Relaxed structures from a DFT study of Ru(CH3C(O)CHC(CH2)O)(acac)2 adsorbed on Ru(0001)

They can include metastable forms and reference structures, such as a clean host or a free molecule. Learned potentials proposed many of the starting structures, and made any amorphous part.

A slab (C15H20O6Ru101), relaxed in rev-vdW-DF2 with the first 50 atoms held:
142
Lattice="13.5531 0 0 -6.7765 11.7373 0 0 0 27.5" pbc="T T F"
Ru 0 1.565 6
Ru 2.711 1.565 6
Ru 5.421 1.565 6
Ru 8.132 1.565 6
Ru 10.842 1.565 6
Ru -1.355 3.912 6
Ru 1.355 3.912 6
Ru 4.066 3.912 6
Ru 6.777 3.912 6
Ru 9.487 3.912 6
Ru -2.711 6.26 6
Ru 0 6.26 6
Ru 2.711 6.26 6
Ru 5.421 6.26 6
Ru 8.132 6.26 6
Ru -4.066 8.607 6
Ru -1.355 8.607 6
Ru 1.355 8.607 6
Ru 4.066 8.607 6
Ru 6.776 8.607 6
Ru -5.421 10.955 6
Ru -2.711 10.955 6
Ru 0 10.955 6
Ru 2.711 10.955 6
Ru 5.421 10.955 6
Ru 1.355 0.782 8.138
Ru 4.066 0.782 8.138
Ru 6.777 0.782 8.138
Ru 9.487 0.782 8.138
Ru 12.198 0.782 8.138
Ru 0 3.13 8.138
Ru 2.711 3.13 8.138
Ru 5.421 3.13 8.138
Ru 8.132 3.13 8.138
Ru 10.843 3.13 8.138
Ru -1.355 5.477 8.138
Ru 1.355 5.477 8.138
Ru 4.066 5.477 8.138
Ru 6.777 5.477 8.138
Ru 9.487 5.477 8.138
Ru -2.711 7.825 8.138
Ru 0 7.825 8.138
Ru 2.711 7.825 8.138
Ru 5.421 7.825 8.138
Ru 8.132 7.825 8.138
Ru -4.066 10.172 8.138
Ru -1.355 10.172 8.138
Ru 1.355 10.172 8.138
Ru 4.066 10.172 8.138
Ru 6.777 10.172 8.138
Ru 0.01 6.271 10.232
Ru -0.003 1.565 10.273
Ru 2.705 1.566 10.267
Ru 5.418 1.565 10.267
Ru 8.127 1.556 10.281
Ru 10.841 1.563 10.271
Ru -1.346 3.913 10.284
Ru 1.353 3.912 10.273
Ru 4.072 3.91 10.27
Ru 6.771 3.915 10.284
Ru 9.489 3.916 10.292
Ru -2.697 6.265 10.282
Ru 2.711 6.256 10.276
Ru 5.422 6.256 10.264
Ru 8.119 6.263 10.271
Ru -4.062 8.598 10.306
Ru -1.359 8.611 10.282
Ru 1.351 8.609 10.274
Ru 4.059 8.608 10.276
Ru 6.78 8.605 10.275
Ru -5.416 10.957 10.271
Ru -2.71 10.952 10.27
Ru -0.008 10.953 10.278
Ru 2.71 10.957 10.267
Ru 5.423 10.96 10.277
Ru 1.39 0.756 12.325
Ru 4.057 0.789 12.338
Ru 6.756 0.762 12.335
Ru 9.449 0.751 12.321
Ru 2.74 3.128 12.328
Ru 5.376 3.099 12.333
Ru 8.096 3.074 12.343
Ru -1.323 5.479 12.335
Ru 1.351 5.503 12.316
Ru 4.041 5.471 12.33
Ru 0.024 7.829 12.325
Ru 2.699 7.815 12.34
Ru 5.362 7.841 12.321
Ru 4.053 10.145 12.324
Ru -4.066 10.212 12.331
Ru -1.341 10.189 12.334
Ru 1.355 10.169 12.339
Ru 6.772 10.183 12.32
Ru 12.172 0.759 12.387
Ru 0.05 3.133 12.4
Ru 10.826 3.127 12.355
Ru 9.492 5.489 12.357
Ru -2.674 7.84 12.405
Ru 8.099 7.862 12.363
Ru 6.746 5.456 12.452
H 8.394 2.792 14.382
O 9.044 5.572 14.365
C 12.143 2.372 14.538
O 11.033 3.123 14.51
C 7.84 4.949 14.463
O 7.776 7.945 14.453
C 11.967 0.938 14.554
Ru -2.509 5.201 14.593
O -2.571 7.271 14.607
C -0.083 2.944 14.661
C 6.696 5.801 14.671
C 6.772 7.233 14.824
H 10.974 0.616 14.885
H 0.682 2.199 14.901
H -3.798 9.657 14.869
H 12.785 0.374 15.014
C 7.863 3.556 15.026
H -2.033 9.831 14.988
C 0.236 4.259 15.136
O -0.55 5.262 15.146
H 5.812 5.325 15.104
H 6.857 3.18 15.239
H 2.34 3.791 15.35
H 5.541 8.938 15.297
C -2.922 9.435 15.512
H 1.917 5.522 15.575
H 4.773 7.361 15.679
C 5.72 7.917 15.661
C -2.805 7.958 15.688
C 1.591 4.488 15.752
H 8.484 3.558 15.941
H -3.046 9.958 16.469
O -2.783 5.035 16.644
H 6.109 7.985 16.694
H 1.506 4.33 16.841
C -2.941 7.41 16.973
C -2.922 6.067 17.39
H -3.091 8.143 17.765
C -3.085 5.757 18.858
H 9.624 5.065 18.997
H -2.183 5.239 19.219
H -3.249 6.657 19.461

A slab (C15H20O6Ru101), relaxed in rev-vdW-DF2 with the first 50 atoms held:
142
Lattice="13.5531 0 0 -6.7765 11.7373 0 0 0 27.5" pbc="T T F"
Ru 0 1.565 6
Ru 2.711 1.565 6
Ru 5.421 1.565 6
Ru 8.132 1.565 6
Ru 10.842 1.565 6
Ru -1.355 3.912 6
Ru 1.355 3.912 6
Ru 4.066 3.912 6
Ru 6.777 3.912 6
Ru 9.487 3.912 6
Ru -2.711 6.26 6
Ru 0 6.26 6
Ru 2.711 6.26 6
Ru 5.421 6.26 6
Ru 8.132 6.26 6
Ru -4.066 8.607 6
Ru -1.355 8.607 6
Ru 1.355 8.607 6
Ru 4.066 8.607 6
Ru 6.776 8.607 6
Ru -5.421 10.955 6
Ru -2.711 10.955 6
Ru 0 10.955 6
Ru 2.711 10.955 6
Ru 5.421 10.955 6
Ru 1.355 0.782 8.138
Ru 4.066 0.782 8.138
Ru 6.777 0.782 8.138
Ru 9.487 0.782 8.138
Ru 12.198 0.782 8.138
Ru 0 3.13 8.138
Ru 2.711 3.13 8.138
Ru 5.421 3.13 8.138
Ru 8.132 3.13 8.138
Ru 10.843 3.13 8.138
Ru -1.355 5.477 8.138
Ru 1.355 5.477 8.138
Ru 4.066 5.477 8.138
Ru 6.777 5.477 8.138
Ru 9.487 5.477 8.138
Ru -2.711 7.825 8.138
Ru 0 7.825 8.138
Ru 2.711 7.825 8.138
Ru 5.421 7.825 8.138
Ru 8.132 7.825 8.138
Ru -4.066 10.172 8.138
Ru -1.355 10.172 8.138
Ru 1.355 10.172 8.138
Ru 4.066 10.172 8.138
Ru 6.777 10.172 8.138
Ru 0.011 1.56 10.3
Ru 2.712 1.568 10.29
Ru 5.418 1.569 10.277
Ru 8.131 1.562 10.28
Ru 10.838 1.567 10.27
Ru -1.354 3.919 10.27
Ru 1.355 3.911 10.269
Ru 4.06 3.916 10.266
Ru 6.772 3.919 10.281
Ru 9.485 3.914 10.275
Ru -2.716 6.258 10.289
Ru -0.009 6.262 10.262
Ru 2.711 6.264 10.265
Ru 5.421 6.252 10.288
Ru 8.129 6.255 10.284
Ru -4.06 8.597 10.28
Ru -1.359 8.608 10.273
Ru 1.357 8.604 10.271
Ru 4.062 8.605 10.275
Ru 6.78 8.603 10.28
Ru -5.407 10.971 10.263
Ru -2.711 10.961 10.251
Ru -0.005 10.952 10.261
Ru 2.714 10.952 10.268
Ru 5.412 10.968 10.259
Ru 6.776 0.772 12.318
Ru 12.187 0.831 12.35
Ru 5.426 3.129 12.317
Ru 8.113 3.098 12.317
Ru -0.007 3.176 12.32
Ru 2.713 3.184 12.334
Ru 10.863 3.154 12.318
Ru -1.31 5.449 12.326
Ru 1.347 5.493 12.331
Ru 4.024 5.464 12.323
Ru 0.036 7.829 12.328
Ru 2.67 7.795 12.323
Ru 5.385 7.792 12.347
Ru 8.13 7.845 12.344
Ru -4.042 10.149 12.335
Ru -1.34 10.183 12.314
Ru 1.314 10.151 12.32
Ru 6.773 10.19 12.31
Ru 4.104 0.79 12.407
Ru 9.451 0.788 12.381
Ru 9.492 5.445 12.41
Ru 6.754 5.469 12.372
Ru -2.658 7.829 12.4
Ru 4.04 10.145 12.372
Ru 1.358 0.837 12.451
H -2.082 8.288 14.153
H 5.749 7.387 14.289
O 12 0.78 14.393
O 6.501 10.16 14.387
C 10.886 0.08 14.461
C 2.375 1.296 14.549
O 6.895 5.54 14.479
C -4.006 7.082 14.479
O 8.521 7.951 14.504
C 5.324 9.563 14.545
O 1.449 0.328 14.559
C 9.621 0.773 14.556
C 3.802 0.973 14.639
C 9.305 5.657 14.632
Ru -4.973 10.071 14.559
C 4.135 10.356 14.561
C 8.031 5.025 14.807
H 4.424 1.842 14.879
H 9.724 1.793 14.932
H 2.511 3.442 14.947
C -2.657 7.569 14.88
H 8.792 0.212 15.002
H 0.855 2.754 15.046
H 7.485 2.945 14.978
C 5.315 8.146 15.014
H 3.246 9.883 14.986
H 10.145 5.107 15.063
H -1.97 6.749 15.113
C 1.919 2.561 15.246
C -2.477 11.493 15.195
H 4.317 7.805 15.309
O -3.137 10.395 15.325
H 6.293 0.563 15.401
C 7.958 3.738 15.589
H -0.602 10.531 15.65
H -2.752 8.272 15.723
H 6.033 8.034 15.846
C -1.104 11.493 15.816
H 8.934 3.398 15.951
H 2.057 2.412 16.335
H 7.291 3.917 16.449
H -1.206 11.649 16.905

A slab (C15H20O6Ru101), relaxed in rev-vdW-DF2 with the first 50 atoms held:
142
Lattice="13.5531 0 0 -6.7765 11.7373 0 0 0 27.5" pbc="T T F"
Ru 0 1.565 6
Ru 2.711 1.565 6
Ru 5.421 1.565 6
Ru 8.132 1.565 6
Ru 10.842 1.565 6
Ru -1.355 3.912 6
Ru 1.355 3.912 6
Ru 4.066 3.912 6
Ru 6.777 3.912 6
Ru 9.487 3.912 6
Ru -2.711 6.26 6
Ru 0 6.26 6
Ru 2.711 6.26 6
Ru 5.421 6.26 6
Ru 8.132 6.26 6
Ru -4.066 8.607 6
Ru -1.355 8.607 6
Ru 1.355 8.607 6
Ru 4.066 8.607 6
Ru 6.776 8.607 6
Ru -5.421 10.955 6
Ru -2.711 10.955 6
Ru 0 10.955 6
Ru 2.711 10.955 6
Ru 5.421 10.955 6
Ru 1.355 0.782 8.138
Ru 4.066 0.782 8.138
Ru 6.777 0.782 8.138
Ru 9.487 0.782 8.138
Ru 12.198 0.782 8.138
Ru 0 3.13 8.138
Ru 2.711 3.13 8.138
Ru 5.421 3.13 8.138
Ru 8.132 3.13 8.138
Ru 10.843 3.13 8.138
Ru -1.355 5.477 8.138
Ru 1.355 5.477 8.138
Ru 4.066 5.477 8.138
Ru 6.777 5.477 8.138
Ru 9.487 5.477 8.138
Ru -2.711 7.825 8.138
Ru 0 7.825 8.138
Ru 2.711 7.825 8.138
Ru 5.421 7.825 8.138
Ru 8.132 7.825 8.138
Ru -4.066 10.172 8.138
Ru -1.355 10.172 8.138
Ru 1.355 10.172 8.138
Ru 4.066 10.172 8.138
Ru 6.777 10.172 8.138
Ru 2.714 1.568 10.248
Ru 0.019 1.576 10.254
Ru 5.423 1.571 10.263
Ru 8.129 1.56 10.278
Ru 10.853 1.562 10.29
Ru -1.363 3.912 10.28
Ru 1.36 3.92 10.259
Ru 4.07 3.923 10.279
Ru 6.776 3.917 10.264
Ru 9.487 3.893 10.306
Ru -2.716 6.263 10.283
Ru -0.003 6.264 10.274
Ru 2.711 6.268 10.276
Ru 5.427 6.266 10.276
Ru 8.138 6.253 10.27
Ru -4.067 8.608 10.27
Ru -1.36 8.605 10.272
Ru 1.357 8.613 10.277
Ru 4.067 8.602 10.28
Ru 6.78 8.598 10.28
Ru -0.001 10.947 10.278
Ru 5.422 10.936 10.268
Ru -5.418 10.96 10.269
Ru -2.72 10.957 10.266
Ru 2.705 10.954 10.305
Ru 12.317 0.67 12.325
Ru 4.019 0.805 12.31
Ru 2.751 3.156 12.318
Ru 5.382 3.158 12.317
Ru -1.368 5.527 12.33
Ru 1.38 5.506 12.318
Ru 4.062 5.48 12.337
Ru 6.763 5.495 12.332
Ru 9.49 5.495 12.332
Ru -2.733 7.818 12.334
Ru -0.002 7.792 12.324
Ru 2.708 7.798 12.332
Ru 5.449 7.802 12.336
Ru 8.152 7.806 12.348
Ru 6.796 10.114 12.324
Ru -4.082 10.164 12.325
Ru 1.382 0.82 12.387
Ru 6.704 0.793 12.366
Ru 9.453 0.753 12.392
Ru 10.888 3.148 12.404
Ru 0.047 3.199 12.405
Ru 8.102 3.167 12.403
Ru 4.065 10.137 12.386
Ru -1.421 10.154 12.352
Ru 1.315 10.158 12.38
O 12.999 0.38 14.288
C 0.628 1.133 14.422
H -1.685 9.729 14.38
O 0.97 10.425 14.425
O 9.073 0.92 14.459
Ru 11.088 0.98 14.475
C 7.989 1.704 14.517
C 0.418 2.592 14.515
O 11.485 2.979 14.472
C -0.76 3.408 14.534
O 4.007 10.646 14.529
C 6.759 0.936 14.566
C 8.099 3.121 14.626
C -0.059 11.228 14.561
H -1.393 5.482 14.755
H 2.584 8.416 14.794
H 5.872 1.448 14.945
H 1.294 3.115 14.916
H 4.312 8.008 14.946
H 9.061 3.49 14.993
H 7.223 3.653 15.007
C -1.317 10.563 15.055
C -0.691 4.754 15.216
H 0.32 5.181 15.186
H -2.148 11.254 15.238
H -5.084 11.207 15.305
C 1.514 0.536 15.502
H 2.482 1.057 15.53
C 3.474 8.523 15.45
C 3.787 9.971 15.619
H -1.062 10.01 15.977
H -1.014 4.633 16.266
H 3.269 8.029 16.408
H 1.024 0.64 16.49
O 11.22 1.07 16.521
C 3.857 10.513 16.909
C 10.972 0.082 17.3
H 3.656 9.812 17.717
C 11.076 0.41 18.767
H 12.098 0.749 18.992
H 10.401 1.246 19.003
H 4.056 11.291 19.405
